Relaxed crystal structures

CaCu2S2 (P-3m1), relaxed in r2SCAN+rVV10:
{"group": "P-3m1", "cell": {"a": 3.877, "c": 6.479}, "sites": [["Ca", "1a", 0, 0, 0], ["Cu", "2d", "1/3", "2/3", 0.6259], ["S", "2d", "1/3", "2/3", 0.2586]]}

KCuS (P4/nmm), relaxed in r2SCAN+rVV10:
{"group": "P4/nmm", "origin": 2, "cell": {"a": 4.066, "c": 7.191}, "sites": [["K", "2c", 0.25, 0.25, 0.6554], ["Cu", "2a", 0.75, 0.25, 0], ["S", "2c", 0.25, 0.25, 0.1854]]}

CsCuCdS2 (I-4m2), relaxed in r2SCAN+rVV10:
{"group": "I-4m2", "cell": {"a": 4.116, "c": 14.236}, "sites": [["Cs", "2a", 0, 0, 0], ["Cu", "2c", 0, 0.5, 0.25], ["Cd", "2d", 0, 0.5, 0.75], ["S", "4e", 0, 0, 0.3528]]}

CsCuMgS2 (I-4m2), relaxed in r2SCAN+rVV10:
{"group": "I-4m2", "cell": {"a": 4.046, "c": 14.142}, "sites": [["Cs", "2a", 0, 0, 0], ["Cu", "2c", 0, 0.5, 0.25], ["Mg", "2d", 0, 0.5, 0.75], ["S", "4e", 0, 0, 0.3453]]}

CsCuCdS2 (C2221), relaxed in r2SCAN+rVV10:
{"group": "C222_1", "cell": {"a": 15.192, "b": 5.876, "c": 5.828}, "sites": [["Cs", "4b", 0, 0.2686, 0.25], ["Cd", "4a", 0.2505, 0, 0], ["Cu", "4a", 0.8267, 0, 0], ["S", "8c", 0.352, 0.2457, 0.2562]]}

BaCu2S2 (P-3m1), relaxed in r2SCAN+rVV10:
{"group": "P-3m1", "cell": {"a": 4.015, "c": 7.075}, "sites": [["Ba", "1a", 0, 0, 0], ["Cu", "2d", "1/3", "2/3", 0.6236], ["S", "2d", "1/3", "2/3", 0.2883]]}

NaCuCdS2 (P3m1), relaxed in r2SCAN:
{"group": "P3m1", "cell": {"a": 3.956, "c": 7.386}, "sites": [["Na", "1a", 0, 0, 0], ["Cu", "1b", "1/3", "2/3", 0.7198], ["Cd", "1c", "2/3", "1/3", 0.395], ["S", "1b", "1/3", "2/3", 0.2384], ["S", "1c", "2/3", "1/3", 0.7391]]}

CsCuCdS2 (P3m1), relaxed in r2SCAN+rVV10:
{"group": "P3m1", "cell": {"a": 4.029, "c": 8.697}, "sites": [["Cs", "1a", 0, 0, 0], ["Cu", "1b", "1/3", "2/3", 0.6798], ["Cd", "1c", "2/3", "1/3", 0.41], ["S", "1b", "1/3", "2/3", 0.2899], ["S", "1c", "2/3", "1/3", 0.7015]]}

Cs2Cu3InS4 (C222), relaxed in r2SCAN:
{"group": "C222", "cell": {"a": 14.336, "b": 5.698, "c": 5.697}, "sites": [["Cs", "4k", 0.25, 0.25, 0.7483], ["In", "2a", 0, 0, 0], ["Cu", "2b", 0, 0.5, 0], ["Cu", "2c", 0.5, 0, 0.5], ["Cu", "2d", 0, 0, 0.5], ["S", "8l", 0.0966, 0.2577, 0.2576]]}

TlCuZnS2 (I-4m2), relaxed in r2SCAN+rVV10:
{"group": "I-4m2", "cell": {"a": 3.841, "c": 13.382}, "sites": [["Tl", "2a", 0, 0, 0], ["Cu", "2c", 0, 0.5, 0.25], ["Zn", "2d", 0, 0.5, 0.75], ["S", "4e", 0, 0, 0.3553]]}
